Relaxed structures from a DFT study of F on O's site in amorphous In-Zn oxide (In:Zn = 2:1)

They can include metastable forms and reference structures, such as a clean host or a free molecule. Learned potentials proposed many of the starting structures, and made any amorphous part.

A periodic cell (FIn48O95Zn24, charge +1), relaxed in r2SCAN:
168
Lattice="13.0111 0 0 0 13.0111 0 0 0 13.0111" pbc="T T T"
O 4.936 6.226 0.14
O 8.196 6.521 0.241
In 12.118 8.112 0.151
In 1.908 9.641 0.215
O 7.884 2.755 0.419
Zn 1.648 6.372 0.357
O 5.63 8.961 0.354
O 4.15 3.553 0.501
In 11.911 4.063 0.637
O 11.018 1.991 0.79
In 2.067 3.09 0.925
In 2.067 12.811 0.853
O 12.734 6.041 0.953
Zn 5.989 2.989 1.131
O 2.721 7.943 1.13
O 6.761 11.349 1.113
O 10.691 11.178 1.234
O 3.158 11.108 1.337
O 0.071 12.62 1.286
Zn 6.655 0.212 1.416
O 9.933 4.532 1.436
In 6.458 7.158 1.38
Zn 5.045 10.447 1.443
O 0.335 9.412 1.56
In 9.29 9.55 1.575
O 10.765 8.077 1.712
O 2.21 5.067 1.844
O 6.385 4.863 1.863
In 9.263 2.499 1.993
In 9.52 6.467 1.991
O 2.44 1.408 2.123
In 4.247 5.316 2.1
O 0.213 3.255 2.205
O 8.327 0.629 2.517
In 12.319 1.338 2.472
Zn 9.625 12.28 2.495
O 8.04 7.928 2.621
O 5.894 1.603 2.677
Zn 1.575 8.28 2.722
In 12.379 10.947 2.651
Zn 0.431 5.293 2.776
O 4.998 7.119 2.918
Zn 3.058 11.138 3.335
In 3.993 1.883 3.413
O 5.089 10.358 3.381
O 9.027 10.591 3.375
O 11.295 12.614 3.452
O 10.658 2.256 3.644
Zn 6.586 4.598 3.732
O 8.199 3.406 3.757
O 1.073 11.665 3.837
O 4.57 3.962 3.88
O 0.77 6.954 3.86
In 7.084 10.513 3.866
O 2.572 9.338 4.005
O 9.889 6.179 4.053
O 12.112 9.359 4.243
O 3.724 12.875 4.2
In 7.356 1.471 4.348
O 12.217 4.832 4.407
In 4.594 8.537 4.393
In 10.182 4.096 4.561
In 11.714 7.18 4.633
Zn 8.204 7.409 4.645
O 12.942 1.396 4.662
O 2.511 2.339 4.882
In 1.718 0.368 5.035
In 0.607 3.383 5.111
O 6.852 8.807 5.134
O 6.762 12.259 5.069
In 10.866 0.658 5.175
O 6.977 5.855 5.177
In 1.006 10.173 5.332
Zn 10.675 9.876 5.49
In 1.861 6.782 5.701
O 8.874 1.072 5.803
In 4.686 11.975 5.819
O 6.27 2.527 5.873
In 3.868 3.764 5.924
O 3.933 7.198 5.85
O 9.876 8.086 5.912
O 1.979 4.772 6.018
O 10.083 11.554 6.149
O 4.593 9.969 6.242
O 2.375 11.773 6.269
O 9.492 3.777 6.503
In 7.443 4.275 6.51
O 12.716 6.929 6.538
O 1.656 8.68 6.612
Zn 5.698 6.584 6.673
In 8.195 12.238 6.679
O 12.399 10.223 6.787
Zn 6.366 9.379 6.943
O 12.653 3.429 6.991
F 1.227 0.972 7.237
O 11.24 0.715 7.263
O 5.107 4.816 7.29
O 3.845 2.295 7.436
Zn 12.986 8.567 7.644
In 3.465 8.703 7.638
O 5.356 12.807 7.598
In 9.404 7.151 7.721
In 12.596 5.282 7.76
O 7.633 6.074 7.814
In 5.801 1.873 7.899
In 9.373 2.104 7.876
O 7.364 10.684 7.906
In 11.449 11.698 7.883
O 5.439 8.07 8.062
In 12.557 1.882 8.345
In 2.194 12.173 8.255
O 7.46 3.167 8.42
O 8.291 0.329 8.488
O 10.73 5.781 8.459
O 2.622 6.825 8.534
Zn 3.907 5.354 8.76
Zn 2.862 2.193 9.011
O 2.629 10.231 8.974
O 0.232 12.103 9.044
In 6.344 12.13 9.308
O 10.827 2.425 9.416
O 9.506 8.377 9.412
Zn 8.396 9.945 9.416
O 12.98 8.67 9.53
O 10.326 11.038 9.473
In 7.127 4.963 9.559
O 0.985 2.344 9.726
O 2.863 0.355 9.791
O 0.109 5.521 9.829
O 5.83 1.137 10.006
O 3.402 3.818 10.045
Zn 5.429 7.843 10.016
O 5.321 5.898 10.087
Zn 9.322 12.551 10.145
In 1.681 7.31 10.32
Zn 11.079 9.141 10.361
In 0.508 10.534 10.389
In 10.969 5.607 10.489
O 7.777 11.432 10.634
O 8.753 5.672 10.703
O 6.984 8.739 10.655
Zn 3.597 10.338 10.655
In 1.397 4.138 10.774
O 3.659 8.407 10.905
Zn 1.073 0.78 10.995
O 5.079 11.47 11.017
O 9.085 0.996 11.34
In 4.302 0.442 11.406
O 6.675 3.867 11.362
O 12.271 0.316 11.516
In 7.209 1.807 11.52
In 10.932 1.915 11.546
In 8.657 7.692 11.469
O 10.857 7.407 11.591
In 4.55 4.729 11.728
O 2.447 5.737 11.687
O 12.028 10.142 11.838
O 2.005 11.093 11.756
O 10.676 4.045 11.852
O 0.936 8.064 12.112
In 6.848 10.338 12.178
O 2.515 1.096 12.334
O 0.578 3.349 12.48
In 8.507 4.563 12.574
Zn 4.125 7.87 12.696
O 8.699 9.42 12.657
O 5.767 1.018 12.837
Zn 11.779 11.903 12.764

A periodic cell (FIn48O95Zn24, charge +1), relaxed in HSE06:
168
Lattice="13.0111 0 0 0 13.0111 0 0 0 13.0111" pbc="T T T"
O 4.937 6.228 0.148
In 12.116 8.106 0.14
O 8.189 6.513 0.243
In 1.88 9.652 0.226
O 7.888 2.773 0.415
Zn 1.646 6.376 0.364
O 5.651 8.956 0.368
O 4.133 3.579 0.48
In 11.922 4.05 0.61
O 11.009 1.997 0.784
In 2.073 3.127 0.943
O 12.73 6.027 0.948
In 2.074 12.844 0.906
O 6.691 11.409 1.001
Zn 5.971 2.991 1.116
O 2.698 7.966 1.13
O 3.131 11.121 1.339
O 10.7 11.173 1.256
O 0.082 12.644 1.318
Zn 6.654 0.248 1.393
O 9.943 4.539 1.403
In 6.461 7.15 1.386
Zn 5.042 10.466 1.423
O 0.314 9.429 1.564
In 9.296 9.541 1.561
O 10.752 8.07 1.671
O 6.36 4.857 1.877
O 2.219 5.08 1.867
In 9.266 2.515 1.981
In 9.535 6.459 1.983
O 2.486 1.453 2.116
In 4.252 5.318 2.103
O 0.204 3.249 2.174
O 8.329 0.653 2.504
In 12.301 1.355 2.474
Zn 9.613 12.284 2.498
O 8.058 7.882 2.621
O 5.893 1.609 2.695
Zn 1.543 8.292 2.727
In 12.375 10.96 2.67
Zn 0.415 5.281 2.778
O 4.996 7.118 2.913
O 8.945 10.602 3.301
Zn 3.06 11.135 3.34
In 4.003 1.878 3.444
O 5.097 10.341 3.358
O 11.285 12.621 3.458
O 10.658 2.261 3.637
O 8.221 3.411 3.742
Zn 6.583 4.575 3.74
O 4.563 3.949 3.897
O 0.752 6.951 3.868
In 7.059 10.498 3.919
O 1.062 11.664 3.861
O 9.942 6.167 4.037
O 2.562 9.342 4.001
O 3.72 12.868 4.218
In 7.384 1.486 4.338
O 12.114 9.351 4.258
O 12.239 4.793 4.426
In 4.574 8.539 4.368
In 10.197 4.091 4.56
Zn 8.207 7.391 4.637
O 12.952 1.403 4.659
In 11.726 7.171 4.66
O 2.515 2.321 4.906
In 1.712 0.364 5.05
O 6.851 8.79 5.14
O 6.759 12.24 5.092
In 10.881 0.667 5.17
In 0.619 3.372 5.154
O 6.997 5.836 5.185
In 1.01 10.175 5.341
Zn 10.71 9.84 5.556
In 1.857 6.777 5.687
O 8.893 1.044 5.778
O 3.919 7.212 5.825
In 4.68 11.983 5.837
O 6.322 2.524 5.879
In 3.864 3.771 5.928
O 9.886 8.048 5.936
O 1.997 4.779 5.99
O 4.59 9.975 6.211
O 10.078 11.521 6.171
O 2.363 11.785 6.285
O 9.493 3.749 6.489
In 7.455 4.277 6.525
Zn 5.686 6.583 6.641
O 12.727 6.915 6.554
O 1.662 8.669 6.591
In 8.205 12.231 6.674
O 12.413 10.222 6.801
Zn 6.35 9.388 6.939
O 12.692 3.447 7.033
O 11.272 0.702 7.242
F 1.222 0.973 7.256
O 5.098 4.832 7.27
O 3.873 2.331 7.451
In 3.47 8.699 7.612
O 5.362 12.82 7.593
In 9.404 7.135 7.743
Zn 0.011 8.569 7.657
In 12.589 5.292 7.788
O 7.655 6.05 7.83
In 5.813 1.873 7.891
In 9.366 2.095 7.862
O 7.352 10.693 7.899
In 11.453 11.7 7.882
O 5.433 8.063 8.042
In 2.187 12.156 8.274
In 12.55 1.886 8.351
O 7.461 3.169 8.421
O 8.296 0.334 8.46
O 10.728 5.777 8.479
O 2.63 6.846 8.555
Zn 3.914 5.359 8.759
O 2.692 10.228 8.925
Zn 2.862 2.197 9.012
O 0.233 12.07 9.048
In 6.331 12.131 9.298
O 10.807 2.366 9.402
O 9.496 8.376 9.409
Zn 8.387 9.944 9.405
O 12.997 8.681 9.543
O 10.333 11.047 9.464
In 7.139 4.958 9.569
O 0.973 2.349 9.732
O 2.873 0.361 9.774
O 0.099 5.514 9.839
O 5.841 1.131 9.996
O 3.387 3.835 10.049
Zn 5.428 7.836 10.001
O 5.336 5.886 10.086
Zn 9.293 12.553 10.127
In 1.718 7.331 10.344
Zn 11.069 9.138 10.357
In 0.469 10.537 10.412
In 10.97 5.615 10.503
Zn 3.587 10.327 10.641
O 7.761 11.422 10.61
O 8.758 5.673 10.717
O 6.985 8.725 10.66
In 1.398 4.151 10.769
O 3.674 8.402 10.923
Zn 1.068 0.81 11.02
O 5.069 11.476 10.984
O 9.059 1.001 11.332
In 4.308 0.431 11.391
O 6.685 3.874 11.359
O 12.26 0.329 11.534
In 7.197 1.824 11.512
In 10.902 1.901 11.54
In 8.648 7.689 11.48
O 10.847 7.409 11.588
In 4.541 4.751 11.726
O 2.441 5.749 11.687
O 1.995 11.033 11.727
O 10.696 4.031 11.829
O 12.007 10.142 11.848
O 0.925 8.067 12.118
In 6.845 10.333 12.161
O 2.527 1.027 12.334
O 0.619 3.361 12.481
In 8.509 4.567 12.573
Zn 4.133 7.883 12.727
O 8.684 9.416 12.66
O 5.747 1.076 12.819
Zn 11.779 11.908 12.785

A periodic cell (FIn48O95Zn24, charge -1), relaxed in r2SCAN:
168
Lattice="13.0111 0 0 0 13.0111 0 0 0 13.0111" pbc="T T T"
O 4.931 6.205 0.124
In 12.093 8.133 0.131
O 8.242 6.51 0.228
In 1.928 9.552 0.237
Zn 1.641 6.286 0.303
O 7.925 2.76 0.396
O 5.634 8.939 0.39
O 4.131 3.569 0.695
In 11.898 4.054 0.65
In 2.031 12.694 0.717
O 11.106 2.017 0.798
In 2.066 3.076 1.019
O 12.677 6.053 0.963
O 6.731 11.403 0.966
Zn 6.025 3.004 1.113
O 2.711 7.863 1.178
Zn 6.621 0.233 1.325
In 6.461 7.121 1.348
O 10.669 11.12 1.299
O 0.031 12.548 1.25
Zn 5.074 10.479 1.419
O 3.154 11.06 1.358
O 9.975 4.535 1.504
O 0.33 9.406 1.576
In 9.22 9.547 1.561
O 10.739 8.113 1.695
O 6.405 4.885 1.842
In 9.31 2.472 1.945
O 2.155 5.099 1.917
O 2.517 1.282 1.997
In 9.544 6.481 1.99
In 4.224 5.312 2.123
In 12.295 1.262 2.441
O 0.291 3.176 2.407
O 8.34 0.621 2.468
Zn 9.615 12.263 2.534
O 5.932 1.564 2.65
O 8.008 7.927 2.593
Zn 0.362 5.517 2.731
In 12.369 10.915 2.705
Zn 1.553 8.305 2.75
O 5.01 7.104 2.923
In 4.019 1.792 3.329
Zn 3.023 11.2 3.324
O 5.125 10.33 3.361
O 8.962 10.601 3.363
O 11.294 12.611 3.48
O 10.672 2.262 3.646
O 8.19 3.383 3.671
Zn 6.563 4.534 3.7
O 4.587 3.899 3.836
O 0.699 7.04 3.919
O 1.056 11.736 3.876
O 2.563 9.398 3.984
In 7.07 10.453 3.958
O 9.79 6.243 4.099
O 3.735 12.847 4.237
In 7.396 1.458 4.304
O 12.148 9.432 4.346
O 12.122 4.892 4.373
In 4.527 8.539 4.354
In 10.093 4.115 4.506
In 0.654 3.412 4.591
Zn 8.09 7.316 4.566
O 12.936 1.426 4.731
O 2.517 2.299 4.732
In 11.69 7.14 4.824
O 6.883 5.826 5.137
O 6.739 12.236 5.125
In 1.713 0.406 5.152
In 10.931 0.677 5.222
O 6.933 8.76 5.219
In 1.006 10.236 5.369
O 8.935 1.05 5.75
O 1.914 4.704 5.719
In 1.853 6.764 5.721
Zn 10.823 9.902 5.734
O 6.328 2.464 5.832
In 3.825 3.713 5.841
O 3.899 7.188 5.806
In 4.672 11.94 5.855
O 10.153 8.085 6.083
O 4.618 9.916 6.196
O 10.202 11.618 6.265
O 2.343 11.793 6.325
O 9.379 3.814 6.436
In 7.317 4.298 6.512
O 12.873 6.794 6.647
O 1.668 8.716 6.565
In 8.257 12.205 6.626
Zn 5.631 6.606 6.653
Zn 6.375 9.347 7.012
O 12.499 10.296 6.952
O 5.004 4.832 7.193
O 11.328 0.832 7.322
F 1.226 1.13 7.303
O 3.944 2.171 7.261
Zn 0.03 8.506 7.651
In 3.437 8.777 7.654
In 5.856 1.697 7.846
In 9.165 2.139 7.808
O 7.604 6.108 7.798
In 9.466 7.047 7.773
O 4.894 12.568 7.827
In 12.957 5.102 7.904
O 7.397 10.705 7.885
In 11.673 11.883 8.02
In 12.408 2.44 8.145
O 5.388 8.056 8.076
O 7.721 0.515 8.152
In 2.527 12.285 8.301
O 7.326 3.244 8.404
O 10.932 5.805 8.419
O 2.544 6.988 8.484
Zn 3.677 5.373 8.588
O 2.062 4.206 8.703
Zn 2.872 2.457 8.784
O 2.686 10.297 9.024
O 10.541 2.687 9.22
O 0.462 12.165 9.239
Zn 8.639 10.105 9.282
O 9.492 8.396 9.399
In 6.361 12.128 9.379
O 0.006 8.63 9.54
O 10.472 11.012 9.454
In 7.041 5 9.555
O 2.758 0.718 9.687
O 5.799 1.137 10.004
O 5.108 5.757 9.97
Zn 5.33 7.731 10.028
O 0.093 5.575 10.064
O 0.064 2.288 10.174
In 1.636 7.18 10.35
Zn 11.149 9.073 10.323
In 0.641 10.435 10.377
In 10.985 5.6 10.451
O 8.738 5.683 10.635
O 7.965 11.439 10.599
Zn 0.899 0.611 10.671
O 6.877 8.58 10.724
Zn 3.694 10.316 10.711
Zn 9.739 12.367 10.716
O 3.519 3.115 10.773
In 1.396 3.95 10.761
O 3.605 8.369 10.944
O 5.22 11.348 10.995
O 9.071 1.12 11.156
In 11.001 2.026 11.229
In 4.091 1.152 11.342
O 11.627 0.023 11.362
O 6.679 3.919 11.387
In 8.65 7.703 11.424
In 7.203 1.829 11.471
O 2.486 5.622 11.642
O 10.833 7.407 11.576
In 4.517 4.68 11.772
O 12.102 10.066 11.843
O 2.058 11.019 11.808
O 10.657 4.061 11.857
In 6.824 10.299 12.075
O 2.153 0.999 12.215
O 0.944 7.966 12.163
In 8.527 4.565 12.524
O 0.635 3.53 12.646
O 8.694 9.441 12.621
Zn 4.131 7.866 12.725
O 5.682 1.209 12.814
Zn 11.719 11.792 12.809

A periodic cell (FIn48O95Zn24, charge -1), relaxed in HSE06:
168
Lattice="13.0111 0 0 0 13.0111 0 0 0 13.0111" pbc="T T T"
O 4.934 6.216 0.139
In 12.096 8.144 0.121
O 8.239 6.508 0.229
Zn 1.642 6.316 0.317
In 1.905 9.572 0.262
O 7.934 2.77 0.411
O 5.637 8.949 0.405
In 11.904 4.034 0.604
O 4.136 3.61 0.73
In 2.027 12.745 0.745
O 11.124 2.038 0.87
O 6.678 11.457 0.885
O 12.674 6.022 0.954
Zn 6.03 3.027 1.12
In 2.079 3.167 1.08
O 2.688 7.905 1.2
Zn 6.623 0.271 1.308
In 6.47 7.134 1.341
O 10.68 11.118 1.317
O 0.04 12.59 1.276
O 9.974 4.548 1.436
Zn 5.072 10.511 1.409
O 3.132 11.1 1.354
O 0.303 9.434 1.572
In 9.241 9.537 1.551
O 10.733 8.093 1.657
O 6.414 4.911 1.86
O 2.182 5.157 1.943
O 2.541 1.343 1.965
In 9.322 2.491 1.956
In 9.551 6.471 1.986
In 4.252 5.335 2.134
O 8.348 0.647 2.48
In 12.299 1.304 2.482
O 0.304 3.244 2.452
Zn 9.607 12.266 2.532
O 8.026 7.902 2.583
O 5.937 1.571 2.669
Zn 0.349 5.488 2.726
In 12.374 10.954 2.721
Zn 1.465 8.318 2.769
O 5.022 7.125 2.922
In 4.027 1.788 3.327
O 8.898 10.608 3.297
Zn 3 11.213 3.317
O 5.131 10.323 3.351
O 11.283 12.637 3.478
O 10.667 2.275 3.687
O 8.204 3.386 3.664
Zn 6.573 4.522 3.708
O 4.598 3.895 3.831
O 0.637 7.015 3.935
O 1.066 11.764 3.891
O 2.525 9.409 3.966
In 7.056 10.433 3.992
O 9.79 6.217 4.092
O 3.743 12.848 4.245
In 7.426 1.473 4.309
In 4.461 8.557 4.31
O 12.182 9.509 4.339
O 12.093 4.856 4.47
Zn 8.059 7.292 4.532
In 0.652 3.41 4.632
In 10.07 4.099 4.551
O 12.959 1.43 4.699
O 2.527 2.3 4.714
In 11.684 7.022 4.904
O 6.87 5.823 5.149
O 6.747 12.216 5.139
In 1.728 0.419 5.153
In 10.949 0.662 5.225
O 6.999 8.77 5.251
In 0.996 10.257 5.377
O 1.938 4.708 5.683
In 1.834 6.756 5.715
Zn 10.86 9.872 5.749
O 8.962 1.037 5.77
O 6.388 2.461 5.848
In 3.831 3.734 5.806
O 3.868 7.204 5.761
In 4.68 11.937 5.846
O 10.244 8.03 6.139
O 4.612 9.915 6.162
O 10.18 11.573 6.283
O 2.318 11.822 6.34
O 9.318 3.827 6.452
O 1.67 8.711 6.538
In 7.267 4.326 6.552
Zn 5.59 6.624 6.607
In 8.259 12.191 6.629
O 12.91 6.752 6.698
Zn 6.364 9.355 7.011
O 12.514 10.277 6.97
O 11.494 0.747 7.248
O 3.978 2.201 7.204
O 4.989 4.853 7.161
F 1.288 1.256 7.292
In 3.433 8.757 7.627
Zn 0.063 8.494 7.667
In 5.836 1.693 7.85
In 9.07 2.149 7.772
O 7.63 6.095 7.838
In 9.481 7.022 7.811
O 4.886 12.559 7.811
O 7.385 10.711 7.893
In 12.951 5.076 7.955
O 5.374 8.048 8.05
In 11.689 11.849 8.025
O 7.683 0.511 8.124
In 12.385 2.422 8.107
In 2.583 12.231 8.318
O 7.283 3.251 8.428
O 10.932 5.777 8.464
O 2.556 6.992 8.504
Zn 2.736 2.411 8.604
Zn 3.682 5.359 8.599
O 2.061 4.198 8.714
O 2.725 10.264 8.993
O 10.515 2.543 9.125
Zn 8.65 10.108 9.268
O 0.491 12.141 9.253
O 9.488 8.388 9.406
O 10.482 11.003 9.448
In 6.361 12.123 9.372
O 2.781 0.749 9.611
In 7.059 5.006 9.589
O 0.019 8.629 9.556
O 5.792 1.125 9.998
O 5.122 5.736 9.974
Zn 5.329 7.716 10.012
O 0.046 2.278 10.148
O 0.109 5.563 10.091
Zn 11.146 9.088 10.32
In 1.658 7.175 10.371
In 0.632 10.423 10.395
In 11.012 5.627 10.489
Zn 0.949 0.622 10.604
O 7.965 11.43 10.59
O 8.759 5.673 10.665
O 6.877 8.543 10.743
Zn 3.693 10.267 10.708
Zn 9.701 12.367 10.734
O 3.501 3.147 10.833
In 1.419 3.929 10.774
O 5.242 11.279 10.933
O 3.616 8.328 10.956
O 9.023 1.156 11.124
In 10.967 2.007 11.137
In 4.081 1.202 11.304
O 11.519 0.016 11.381
O 6.688 3.935 11.41
In 8.647 7.698 11.437
In 7.176 1.855 11.473
O 10.833 7.421 11.582
O 2.476 5.624 11.66
O 10.685 4.018 11.809
In 4.51 4.702 11.792
O 2.075 10.944 11.78
O 12.104 10.075 11.852
O 2.184 0.878 12.141
In 6.818 10.287 12.06
O 0.94 7.969 12.174
In 8.54 4.564 12.541
O 8.677 9.435 12.631
O 0.67 3.487 12.662
O 5.661 1.258 12.797
Zn 4.126 7.879 12.759
Zn 11.724 11.805 12.83
